Relaxed point defects in YNbO4 (C2/c)

Each is one defect in a periodic cell, named by the atoms that it adds and removes. Nearby atoms may have rearranged, and its site needn't be the most stable one. Unless it was free, the lattice is the bulk crystal's, which may come from another functional.

V in place of one Nb atom (Nb9O40VY10, charge +2), loosely relaxed in r2SCAN:
60
Lattice="7.2411 5.4922 3.7761 7.2411 -5.4922 3.7761 3.2286 5.4922 -7.6013" pbc="T T T"
O 3.928 5.044 -6.51
O 5.544 3.07 -5.198
O 6.117 5.758 -4.919
Y 7.63 3.949 -4.825
Nb 4.171 4.299 -4.757
O 2.741 3.133 -4.482
O 10.745 7.352 -3.498
O 7.484 2.355 -3.186
O 11.836 4.945 -2.966
Y 9.599 1.431 -2.878
Nb 6.055 1.167 -2.842
O 7.995 5.271 -2.836
O 4.628 2.344 -2.552
V 9.273 6.613 -2.572
O 11.692 2.24 -2.525
O 8.127 7.817 -2.435
O 9.378 3.233 -1.332
O 6.294 0.359 -1.108
O 9.874 5.93 -1.139
Y 11.518 4.037 -0.954
Y 4.381 4.079 -0.968
Nb 7.903 4.299 -0.971
Nb 14.992 4.338 -0.989
Y 7.884 -1.361 -0.883
O 6.155 5.788 -0.893
O 2.493 0.326 -0.758
O 9.543 0.354 -0.797
O 13.166 5.786 -0.797
O 6.482 3.145 -0.671
O 13.599 3.111 -0.661
O 4.142 2.339 0.618
O 11.202 2.334 0.596
O 8.188 5.135 0.722
O 4.647 -0.337 0.826
O 11.67 -0.347 0.755
O 15.25 5.133 0.75
Nb 9.74 1.201 0.93
Y 13.23 1.413 0.883
Y 6.247 1.486 0.907
Nb 2.718 1.177 0.962
Y 9.788 6.936 0.99
O 11.425 5.153 1.113
O 7.827 -0.281 1.168
O 8.323 2.392 1.215
O 9.555 -2.364 2.482
O 5.986 3.25 2.452
O 13.04 3.151 2.504
O 9.985 0.341 2.645
Y 8.068 4.123 2.774
Nb 8.164 -1.179 2.895
Nb 11.594 4.289 2.86
O 6.57 -2.098 3.217
O 10.122 3.161 3.199
O 6.791 0.837 3.3
O 14.919 2.337 4.392
Nb 13.47 1.192 4.661
Y 9.952 1.311 4.72
O 11.652 -0.298 4.84
O 12.016 2.325 5.016
O 13.746 0.44 6.41

V in place of one Nb atom (Nb9O40VY10, charge -2, atomic moments summing to 1.9 μB), loosely relaxed in r2SCAN:
60
Lattice="7.2411 5.4922 3.7761 7.2411 -5.4922 3.7761 3.2286 5.4922 -7.6013" pbc="T T T"
O 4.047 5.168 -6.498
O 5.724 3.187 -5.062
O 6.149 5.859 -4.946
Y 7.832 4.117 -4.758
Nb 4.239 4.287 -4.777
O 2.798 3.164 -4.387
O 7.545 2.328 -3.207
O 11.096 7.834 -3.217
O 11.64 5.104 -3.031
Nb 6.09 1.204 -2.861
Y 9.626 1.411 -2.878
V 9.624 6.679 -2.879
O 7.617 5.108 -2.727
O 4.629 2.327 -2.521
O 11.705 2.327 -2.549
O 8.154 7.836 -2.542
O 9.366 3.139 -1.316
O 6.287 0.348 -1.132
O 9.754 5.793 -1.134
Y 7.955 -1.483 -1.031
Y 4.392 4.078 -0.966
Y 11.42 4.116 -0.999
Nb 15.015 4.287 -0.981
Nb 7.968 4.364 -0.994
O 9.594 0.326 -0.85
O 2.496 0.349 -0.8
O 13.104 5.859 -0.812
O 13.529 3.187 -0.698
O 6.511 3.194 -0.624
O 4.153 2.326 0.589
O 11.236 2.327 0.57
O 11.682 -0.352 0.731
O 15.205 5.169 0.741
O 4.612 -0.339 0.771
O 8.092 5.145 0.802
Nb 2.692 1.204 0.929
Nb 9.804 1.165 0.896
Y 13.405 1.449 0.901
Y 9.748 6.886 0.875
O 7.932 -0.346 1.042
Y 6.275 1.394 0.969
O 11.412 5.154 1.073
O 8.366 2.315 1.254
O 9.515 -2.298 2.466
O 5.986 3.165 2.453
O 13.065 3.18 2.468
O 10.023 0.368 2.646
Nb 8.056 -1.129 2.837
Nb 11.633 4.327 2.81
Y 8.07 4.009 2.876
O 6.272 0.301 2.977
O 13.245 0.367 2.973
O 6.659 -2.354 3.159
O 10.2 3.181 3.151
O 14.897 2.315 4.367
Nb 13.459 1.165 4.724
Y 9.858 1.449 4.719
O 11.585 -0.352 4.888
O 12.027 2.327 5.052
O 13.672 0.326 6.471

V in place of one Nb atom (Nb9O40VY10, charge +1, atomic moments summing to 0.9 μB), loosely relaxed in r2SCAN:
60
Lattice="7.2411 5.4922 3.7761 7.2411 -5.4922 3.7761 3.2286 5.4922 -7.6013" pbc="T T T"
O 3.922 5.042 -6.511
O 5.545 3.079 -5.19
O 6.098 5.768 -4.93
Y 7.624 3.961 -4.803
Nb 4.162 4.297 -4.757
O 2.738 3.133 -4.456
O 10.883 7.401 -3.477
O 7.488 2.325 -3.213
O 11.872 4.925 -2.974
Y 9.591 1.418 -2.877
Nb 6.054 1.157 -2.841
O 7.875 5.217 -2.799
V 9.252 6.631 -2.649
O 11.679 2.243 -2.547
O 4.631 2.334 -2.548
O 8.093 7.846 -2.496
O 9.359 3.154 -1.312
O 6.298 0.36 -1.098
O 9.817 5.811 -1.127
Y 4.399 4.074 -0.967
Y 11.466 4.062 -0.964
Nb 7.957 4.333 -0.981
Nb 14.975 4.323 -0.985
Y 7.887 -1.383 -0.901
O 6.103 5.815 -0.865
O 2.501 0.334 -0.756
O 9.556 0.334 -0.808
O 13.151 5.788 -0.797
O 13.567 3.113 -0.689
O 6.508 3.174 -0.667
O 4.154 2.342 0.613
O 11.205 2.33 0.591
O 11.672 -0.351 0.754
O 4.663 -0.324 0.849
O 15.224 5.131 0.755
O 8.132 5.154 0.763
Nb 9.749 1.194 0.92
Y 13.24 1.415 0.891
Y 6.275 1.503 0.91
Y 9.783 6.903 0.926
Nb 2.715 1.194 0.956
O 7.848 -0.281 1.145
O 11.434 5.146 1.123
O 8.346 2.394 1.225
O 9.558 -2.364 2.463
O 5.983 3.249 2.453
O 13.038 3.158 2.51
O 9.998 0.346 2.638
Y 8.066 4.106 2.792
Nb 8.179 -1.167 2.884
Nb 11.608 4.307 2.879
O 6.57 -2.062 3.225
O 10.145 3.178 3.208
O 6.913 0.906 3.285
O 14.911 2.346 4.4
Nb 13.473 1.185 4.679
Y 9.943 1.317 4.722
O 11.638 -0.313 4.854
O 12.017 2.322 5.038
O 13.725 0.433 6.437

V in place of one Nb atom (Nb23O96VY24), relaxed in r2SCAN:
144
Lattice="0.4703 -5.4922 11.3873 -7.0843 10.9844 0.0196 -7.0843 -10.9844 0.0196" pbc="T T T"
O -10.021 2.32 0.646
O -2.937 2.301 0.632
O -6.477 7.814 0.639
O -6.571 -3.231 0.681
O -5.844 -5.927 0.802
O -9.558 -0.367 0.807
O -2.488 -0.364 0.792
O -6.04 5.146 0.801
Y -7.93 -9.586 0.976
V -7.93 -4.234 0.971
Y -11.466 -4.102 0.976
Y -4.395 -4.104 0.969
Nb -11.466 1.172 0.98
Nb -4.394 1.173 0.964
Y -7.93 1.408 0.968
Nb -7.931 6.675 0.973
O -10.016 -5.924 1.142
O -6.302 -0.368 1.131
O -9.82 5.144 1.145
O -13.373 -0.364 1.158
O -5.839 -8.684 1.293
O -9.29 -3.231 1.262
O -2.299 -3.169 1.288
O -5.839 2.321 1.297
O -8.169 -7.806 2.519
O -7.727 -5.089 2.517
O -11.688 -2.336 2.536
O -4.646 -2.344 2.525
O -8.174 3.158 2.545
O -11.25 0.336 2.716
O -4.18 0.331 2.698
O -7.719 5.838 2.71
Y -6.078 -6.906 2.838
Nb -9.65 -6.699 2.842
Y -9.608 -1.409 2.875
Y -2.538 -1.421 2.858
Nb -13.15 -1.205 2.888
Nb -6.077 -1.185 2.876
Y -6.085 4.079 2.868
Nb -9.622 4.302 2.881
O -7.987 -10.644 3.039
O -4.432 -5.148 3.033
O -7.984 0.354 3.035
O -11.56 -5.137 3.061
O -3.991 -7.827 3.183
O -7.533 -2.306 3.228
O -0.439 -2.337 3.177
O -4.002 3.141 3.205
O -6.326 -8.658 4.431
O -9.861 -3.152 4.429
O -2.777 -3.159 4.427
O -6.324 2.333 4.444
O -5.867 -11.339 4.601
O -9.379 -5.817 4.557
O -2.323 -5.839 4.594
O -5.86 -0.34 4.607
Y -7.774 -4.076 4.723
Nb -7.77 -9.803 4.774
Nb -11.315 -4.289 4.775
Nb -4.229 -4.298 4.757
Nb -7.776 1.194 4.77
Y -11.319 1.409 4.778
Y -4.229 1.406 4.765
Y -7.771 6.903 4.773
O -6.159 -5.838 4.899
O -2.586 -0.351 4.931
O -9.681 -0.348 4.933
O -6.143 5.147 4.938
O -9.218 -8.655 5.093
O -12.766 -3.152 5.114
O -5.682 -3.161 5.088
O -9.229 2.333 5.104
O -4.485 -7.82 6.323
O -8.015 -2.34 6.324
O -0.932 -2.327 6.33
O -4.468 3.158 6.33
O -7.557 -10.63 6.518
O -11.091 -5.154 6.494
O -4.03 -5.146 6.487
O -7.56 0.343 6.498
Y -9.457 -6.9 6.644
Nb -5.935 -6.675 6.644
Y -5.928 -12.389 6.683
Y -2.387 -6.902 6.655
Y -5.922 -1.414 6.661
Nb -9.464 -1.199 6.664
Nb -2.373 -1.18 6.672
Nb -5.923 4.297 6.662
O -7.827 -5.14 6.808
O -4.275 0.344 6.831
O -7.835 5.839 6.839
O -11.383 0.342 6.85
O -7.371 -7.825 6.995
O -10.92 -2.334 6.998
O -3.823 -2.326 6.992
O -7.377 3.159 6.994
O -9.703 -8.649 8.237
O -6.164 -3.16 8.226
O -9.713 2.335 8.242
O -13.253 -3.163 8.257
O -5.721 -5.843 8.387
O -9.249 -0.352 8.392
O -2.144 -0.34 8.415
O -5.707 5.144 8.392
Nb -7.616 -4.303 8.546
Nb -4.08 -9.788 8.556
Y -7.615 -9.564 8.602
Nb -0.534 -4.306 8.552
Y -11.156 -4.088 8.561
Y -4.075 -4.081 8.557
Nb -4.072 1.2 8.556
Y -7.62 1.408 8.563
O -9.522 -5.834 8.712
O -2.446 -5.845 8.724
O -5.983 -0.345 8.72
O -6.01 -11.31 8.772
O -5.529 -8.646 8.9
O -9.063 -3.159 8.88
O -1.983 -3.166 8.887
O -5.528 2.336 8.886
O -7.857 -7.799 10.101
O -11.388 -2.353 10.125
O -4.316 -2.333 10.131
O -7.867 3.155 10.139
O -3.832 -10.632 10.271
O -0.318 -5.153 10.281
O -7.407 -5.137 10.287
O -3.872 0.347 10.279
Y -5.784 -6.901 10.449
Nb -9.311 -6.675 10.447
Nb -5.739 -12.193 10.489
Nb -2.242 -6.7 10.452
Y -9.305 -1.415 10.464
Y -2.228 -1.412 10.475
Nb -5.769 -1.188 10.453
Y -5.766 4.071 10.461
O -11.206 -5.162 10.631
O -4.144 -5.155 10.616
O -7.674 0.345 10.623
O -7.22 -13.301 10.812
O -7.662 -10.581 10.812
O -10.742 -7.835 10.804
O -3.705 -7.83 10.799
O -7.216 -2.332 10.787

V in place of one Nb atom (Nb23O96VY24, charge -1, atomic moments summing to 1 μB), relaxed in r2SCAN:
144
Lattice="0.4703 -5.4922 11.3873 -7.0843 10.9844 0.0196 -7.0843 -10.9844 0.0196" pbc="T T T"
O -6.511 -3.218 0.614
O -10.025 2.33 0.647
O -2.932 2.304 0.615
O -6.48 7.821 0.639
O -5.879 -5.916 0.816
O -2.482 -0.361 0.793
O -9.563 -0.346 0.802
O -6.036 5.142 0.796
Y -7.931 -9.584 0.977
V -7.931 -4.266 0.972
Y -11.429 -4.083 0.978
Y -4.433 -4.084 0.964
Nb -11.474 1.185 0.982
Nb -4.388 1.184 0.96
Y -7.931 1.416 0.966
Nb -7.931 6.682 0.971
O -9.982 -5.914 1.129
O -6.298 -0.347 1.136
O -9.825 5.142 1.145
O -13.381 -0.36 1.155
O -5.846 -8.68 1.31
O -9.351 -3.218 1.328
O -2.298 -3.163 1.286
O -5.837 2.329 1.294
O -8.178 -7.835 2.533
O -4.63 -2.332 2.537
O -8.17 3.161 2.542
O -7.773 -5.136 2.62
O -11.712 -2.334 2.552
O -11.256 0.337 2.708
O -4.17 0.343 2.694
O -7.714 5.841 2.707
Y -6.103 -6.886 2.85
Nb -9.612 -6.662 2.846
Y -9.605 -1.447 2.84
Y -2.536 -1.42 2.856
Nb -13.161 -1.197 2.888
Nb -6.078 -1.188 2.868
Y -6.068 4.084 2.861
Nb -9.622 4.301 2.874
O -7.987 -10.645 3.042
O -4.435 -5.143 3.039
O -7.985 0.35 3.027
O -11.549 -5.13 3.063
O -3.991 -7.821 3.183
O -7.522 -2.312 3.233
O -0.446 -2.336 3.181
O -3.98 3.167 3.201
O -6.325 -8.66 4.436
O -2.777 -3.16 4.431
O -6.323 2.331 4.434
O -9.867 -3.154 4.45
O -5.867 -11.334 4.599
O -9.414 -5.827 4.605
O -2.322 -5.841 4.591
O -5.86 -0.341 4.6
Y -7.778 -4.098 4.711
Nb -7.771 -9.8 4.777
Nb -11.313 -4.297 4.785
Nb -4.227 -4.303 4.764
Nb -7.773 1.188 4.76
Y -11.314 1.408 4.767
Y -4.227 1.418 4.752
Y -7.772 6.9 4.77
O -6.144 -5.842 4.922
O -9.673 -0.351 4.927
O -2.595 -0.35 4.923
O -6.143 5.143 4.936
O -9.22 -8.659 5.109
O -12.77 -3.159 5.117
O -5.679 -3.166 5.092
O -9.224 2.328 5.097
O -4.475 -7.824 6.321
O -8.014 -2.338 6.329
O -0.934 -2.329 6.322
O -4.474 3.158 6.331
O -7.561 -10.639 6.511
O -11.109 -5.151 6.516
O -4.02 -5.149 6.496
O -7.559 0.344 6.492
Y -2.385 -6.906 6.65
Y -5.924 -12.391 6.671
Y -9.463 -6.901 6.662
Nb -5.93 -6.685 6.661
Y -5.927 -1.417 6.657
Nb -9.463 -1.197 6.655
Nb -2.381 -1.186 6.659
Nb -5.924 4.301 6.665
O -7.828 -5.148 6.821
O -11.37 0.343 6.828
O -4.284 0.343 6.819
O -7.835 5.838 6.835
O -7.374 -7.827 6.997
O -10.919 -2.333 7
O -3.831 -2.331 6.988
O -7.377 3.16 6.991
O -9.71 -8.656 8.236
O -13.258 -3.167 8.243
O -6.166 -3.165 8.229
O -9.708 2.331 8.233
O -5.718 -5.845 8.393
O -9.25 -0.352 8.389
O -2.163 -0.347 8.394
O -5.714 5.143 8.397
Nb -4.08 -9.795 8.542
Nb -0.537 -4.305 8.548
Nb -4.08 1.195 8.548
Y -7.613 -9.588 8.618
Nb -7.618 -4.307 8.554
Y -11.163 -4.074 8.577
Y -4.079 -4.084 8.563
Y -7.622 1.405 8.56
O -5.976 -11.32 8.727
O -9.529 -5.832 8.724
O -2.443 -5.842 8.717
O -5.986 -0.348 8.718
O -5.523 -8.649 8.878
O -9.066 -3.163 8.891
O -1.985 -3.165 8.878
O -5.533 2.335 8.88
O -7.869 -7.804 10.096
O -11.412 -2.326 10.13
O -4.315 -2.329 10.127
O -7.863 3.156 10.131
O -3.843 -10.624 10.267
O -0.321 -5.153 10.278
O -7.405 -5.142 10.292
O -3.872 0.351 10.272
Nb -2.231 -6.691 10.448
Nb -5.78 -12.156 10.487
Y -5.786 -6.94 10.484
Nb -9.313 -6.678 10.457
Y -9.323 -1.409 10.464
Y -2.205 -1.394 10.466
Nb -5.769 -1.189 10.454
Y -5.771 4.073 10.46
O -4.136 -5.155 10.62
O -11.221 -5.15 10.636
O -7.678 0.349 10.622
O -7.618 -10.629 10.71
O -7.214 -13.33 10.799
O -10.76 -7.823 10.792
O -3.681 -7.828 10.779
O -7.221 -2.329 10.786

V in place of one Nb atom (Nb9O40VY10, charge +2), loosely relaxed in HSE06:
60
Lattice="7.2411 5.4922 3.7761 7.2411 -5.4922 3.7761 3.2286 5.4922 -7.6013" pbc="T T T"
O 3.93 5.041 -6.508
O 5.536 3.078 -5.204
O 6.12 5.757 -4.923
Y 7.628 3.934 -4.838
Nb 4.174 4.305 -4.761
O 2.747 3.167 -4.451
O 10.72 7.329 -3.507
O 7.478 2.336 -3.197
O 11.828 4.948 -2.972
Y 9.604 1.43 -2.877
Nb 6.056 1.156 -2.844
O 7.988 5.259 -2.831
V 9.256 6.595 -2.576
O 11.707 2.224 -2.521
O 4.639 2.323 -2.54
O 8.141 7.796 -2.414
O 9.366 3.255 -1.334
O 6.297 0.364 -1.115
O 9.864 5.956 -1.146
Y 11.525 4.037 -0.96
Y 4.378 4.079 -0.97
Nb 7.897 4.312 -0.963
Nb 14.994 4.344 -0.988
Y 7.885 -1.354 -0.877
O 6.155 5.793 -0.888
O 2.498 0.332 -0.754
O 9.549 0.359 -0.792
O 13.172 5.785 -0.795
O 6.488 3.16 -0.663
O 13.611 3.125 -0.648
O 4.138 2.32 0.612
O 11.194 2.32 0.586
O 8.188 5.131 0.72
O 15.251 5.131 0.744
O 4.647 -0.345 0.817
O 11.672 -0.35 0.751
Nb 9.742 1.193 0.93
Y 13.22 1.415 0.883
Y 6.253 1.487 0.899
Nb 2.723 1.164 0.964
Y 9.789 6.944 0.996
O 11.425 5.15 1.114
O 7.833 -0.283 1.171
O 8.334 2.376 1.226
O 5.981 3.263 2.448
O 9.547 -2.35 2.478
O 13.031 3.171 2.497
O 9.982 0.345 2.642
Y 8.07 4.131 2.772
Nb 8.167 -1.165 2.896
Nb 11.593 4.301 2.854
O 6.581 -2.085 3.212
O 10.134 3.178 3.202
O 6.784 0.845 3.306
O 14.906 2.322 4.387
Nb 13.468 1.181 4.664
Y 9.954 1.304 4.721
O 11.651 -0.306 4.843
O 12.022 2.307 5.019
O 13.744 0.444 6.405

V in place of one Nb atom (Nb9O40VY10, charge +1, atomic moments summing to 0.9 μB), loosely relaxed in HSE06:
60
Lattice="7.2411 5.4922 3.7761 7.2411 -5.4922 3.7761 3.2286 5.4922 -7.6013" pbc="T T T"
O 4.008 5.124 -6.494
O 5.648 3.166 -5.076
O 6.103 5.817 -4.925
Y 7.737 4.083 -4.74
Nb 4.223 4.331 -4.748
O 2.787 3.196 -4.405
O 7.532 2.31 -3.172
O 11.007 7.796 -3.238
O 11.642 5.112 -2.974
V 9.658 6.812 -2.961
Y 9.636 1.412 -2.882
Nb 6.074 1.193 -2.849
O 7.561 5.059 -2.695
O 8.289 7.729 -2.561
O 4.63 2.324 -2.522
O 11.734 2.303 -2.531
O 10.014 5.867 -1.5
O 9.403 3.18 -1.319
O 6.277 0.334 -1.141
Y 7.936 -1.402 -0.984
Nb 7.892 4.232 -1.03
Nb 15.013 4.324 -0.998
Y 11.516 4.004 -0.913
Y 4.372 4.085 -0.946
O 2.477 0.362 -0.804
O 9.55 0.366 -0.79
O 13.129 5.826 -0.784
O 6.448 3.137 -0.614
O 13.611 3.152 -0.609
O 4.112 2.326 0.616
O 11.228 2.31 0.631
O 8.256 5.175 0.609
O 15.276 5.131 0.728
O 4.595 -0.332 0.783
O 11.629 -0.325 0.772
Nb 2.694 1.162 0.937
Nb 9.784 1.184 0.932
Y 6.215 1.439 0.939
Y 13.329 1.371 0.92
Y 9.793 6.932 0.905
O 7.791 -0.354 1.091
O 11.392 5.142 1.084
O 8.338 2.318 1.254
O 9.503 -2.32 2.469
O 5.995 3.218 2.455
O 13.084 3.172 2.477
O 9.891 0.327 2.688
Nb 8.085 -1.173 2.772
Y 8.1 4.114 2.761
Nb 11.642 4.317 2.818
O 13.217 0.348 2.997
O 6.234 0.426 3.143
O 6.645 -2.257 3.19
O 10.19 3.193 3.168
O 14.932 2.338 4.356
Nb 13.473 1.224 4.68
Y 9.96 1.459 4.759
O 11.529 -0.322 4.887
O 12.041 2.351 5.066
O 13.74 0.374 6.378

V in place of one Nb atom (Nb9O40VY10), loosely relaxed in HSE06:
60
Lattice="7.2411 5.4922 3.7761 7.2411 -5.4922 3.7761 3.2286 5.4922 -7.6013" pbc="T T T"
O 4.005 5.118 -6.504
O 5.658 3.162 -5.107
O 6.122 5.826 -4.954
Nb 4.236 4.316 -4.763
Y 7.76 4.072 -4.747
O 2.783 3.213 -4.395
O 7.528 2.287 -3.205
O 10.979 7.739 -3.176
O 11.724 5.05 -3.054
Nb 6.078 1.176 -2.854
Y 9.626 1.411 -2.879
V 9.626 6.757 -2.879
O 7.53 5.051 -2.704
O 11.724 2.287 -2.552
O 8.272 7.74 -2.578
O 4.644 2.317 -2.536
O 9.38 3.2 -1.331
O 9.834 5.899 -1.343
O 6.288 0.349 -1.124
Y 4.392 4.081 -0.967
Y 11.492 4.071 -1.011
Nb 7.903 4.294 -1.01
Nb 15.019 4.315 -0.994
Y 7.935 -1.391 -0.94
O 2.494 0.349 -0.808
O 9.555 0.366 -0.802
O 13.132 5.825 -0.804
O 13.595 3.162 -0.65
O 6.482 3.158 -0.609
O 4.137 2.318 0.604
O 11.231 2.329 0.576
O 11.682 -0.332 0.736
O 15.248 5.117 0.746
O 8.183 5.17 0.701
O 4.614 -0.347 0.774
Nb 2.704 1.175 0.921
Nb 9.792 1.204 0.919
Y 13.329 1.392 0.897
Y 9.779 6.92 0.872
Y 6.243 1.429 0.972
O 7.84 -0.32 1.141
O 11.41 5.145 1.069
O 8.345 2.333 1.271
O 9.542 -2.333 2.451
O 6.001 3.212 2.461
O 13.082 3.188 2.456
O 10.02 0.364 2.631
Y 8.088 4.101 2.784
Nb 11.633 4.313 2.81
Nb 8.121 -1.198 2.852
O 13.244 0.363 2.99
O 6.644 -2.291 3.174
O 6.192 0.407 3.187
O 10.183 3.189 3.163
O 14.919 2.332 4.349
Nb 13.474 1.204 4.699
Y 9.937 1.394 4.724
O 11.584 -0.332 4.884
O 12.034 2.329 5.046
O 13.71 0.365 6.421

V in place of one Nb atom (Nb9O40VY10, charge -1, atomic moments summing to 1 μB), loosely relaxed in HSE06:
60
Lattice="7.2411 5.4922 3.7761 7.2411 -5.4922 3.7761 3.2286 5.4922 -7.6013" pbc="T T T"
O 4.022 5.135 -6.497
O 5.683 3.183 -5.092
O 6.136 5.845 -4.951
Y 7.8 4.098 -4.75
Nb 4.241 4.312 -4.762
O 2.802 3.195 -4.395
O 7.533 2.296 -3.211
O 11.047 7.758 -3.242
O 11.687 5.068 -3.044
Nb 6.083 1.187 -2.858
Y 9.626 1.411 -2.879
V 9.625 6.73 -2.879
O 7.567 5.069 -2.714
O 4.642 2.317 -2.528
O 11.719 2.296 -2.547
O 8.204 7.758 -2.515
O 9.37 3.177 -1.326
O 9.782 5.857 -1.238
O 6.288 0.349 -1.133
Y 7.949 -1.446 -0.991
Y 4.391 4.079 -0.966
Y 11.453 4.098 -1.009
Nb 7.937 4.33 -1.001
Nb 15.012 4.311 -0.996
O 2.495 0.35 -0.799
O 9.572 0.347 -0.823
O 13.118 5.845 -0.806
O 13.569 3.183 -0.666
O 6.501 3.187 -0.615
O 4.141 2.317 0.596
O 11.228 2.321 0.567
O 11.683 -0.34 0.736
O 15.23 5.135 0.739
O 8.142 5.156 0.749
O 4.615 -0.343 0.773
Nb 2.699 1.187 0.925
Nb 9.796 1.185 0.907
Y 13.368 1.42 0.904
Y 9.764 6.903 0.865
Y 6.26 1.411 0.979
O 7.881 -0.336 1.094
O 11.408 5.149 1.071
O 8.358 2.318 1.263
O 9.523 -2.304 2.456
O 5.981 3.195 2.461
O 13.067 3.194 2.461
O 10.023 0.37 2.633
Nb 8.088 -1.161 2.844
Y 8.075 4.046 2.834
Nb 11.633 4.328 2.81
O 13.243 0.369 2.987
O 6.242 0.365 3.081
O 6.655 -2.314 3.169
O 10.198 3.194 3.159
O 14.907 2.317 4.358
Nb 13.468 1.184 4.713
Y 9.896 1.419 4.717
O 11.582 -0.34 4.884
O 12.037 2.321 5.054
O 13.694 0.347 6.443

V in place of one Nb atom (Nb9O40VY10, charge -2, atomic moments summing to 1.9 μB), loosely relaxed in HSE06:
60
Lattice="7.2411 5.4922 3.7761 7.2411 -5.4922 3.7761 3.2286 5.4922 -7.6013" pbc="T T T"
O 4.05 5.166 -6.493
O 5.716 3.206 -5.063
O 6.154 5.869 -4.946
Y 7.834 4.118 -4.757
Nb 4.234 4.291 -4.778
O 2.803 3.169 -4.389
O 7.537 2.312 -3.214
O 11.115 7.844 -3.215
O 11.627 5.11 -3.038
Nb 6.091 1.196 -2.866
Y 9.626 1.411 -2.879
V 9.624 6.68 -2.879
O 7.628 5.113 -2.72
O 4.638 2.312 -2.517
O 11.715 2.313 -2.544
O 8.136 7.846 -2.544
O 9.356 3.152 -1.324
O 6.285 0.354 -1.14
O 9.755 5.782 -1.12
Y 7.949 -1.486 -1.036
Y 4.391 4.075 -0.967
Y 11.419 4.117 -1.001
Nb 15.018 4.291 -0.979
Nb 7.971 4.369 -0.991
O 9.594 0.328 -0.849
O 2.498 0.355 -0.792
O 13.099 5.868 -0.811
O 13.536 3.206 -0.696
O 6.519 3.21 -0.626
O 4.145 2.312 0.584
O 11.222 2.307 0.56
O 11.674 -0.363 0.722
O 15.202 5.166 0.735
O 4.612 -0.343 0.768
O 8.089 5.142 0.796
Nb 2.692 1.196 0.933
Nb 9.8 1.153 0.896
Y 13.402 1.454 0.905
Y 9.749 6.883 0.878
O 7.935 -0.348 1.048
Y 6.274 1.39 0.965
O 11.412 5.15 1.076
O 8.372 2.298 1.257
O 9.505 -2.281 2.467
O 5.98 3.169 2.455
O 13.054 3.195 2.467
O 10.025 0.371 2.642
Nb 8.054 -1.123 2.835
Nb 11.633 4.339 2.81
Y 8.074 4.006 2.88
O 6.27 0.29 2.964
O 13.241 0.37 2.979
O 6.668 -2.34 3.167
O 10.212 3.195 3.153
O 14.893 2.297 4.363
Nb 13.464 1.153 4.724
Y 9.863 1.454 4.716
O 11.592 -0.364 4.898
O 12.042 2.307 5.061
O 13.672 0.328 6.469
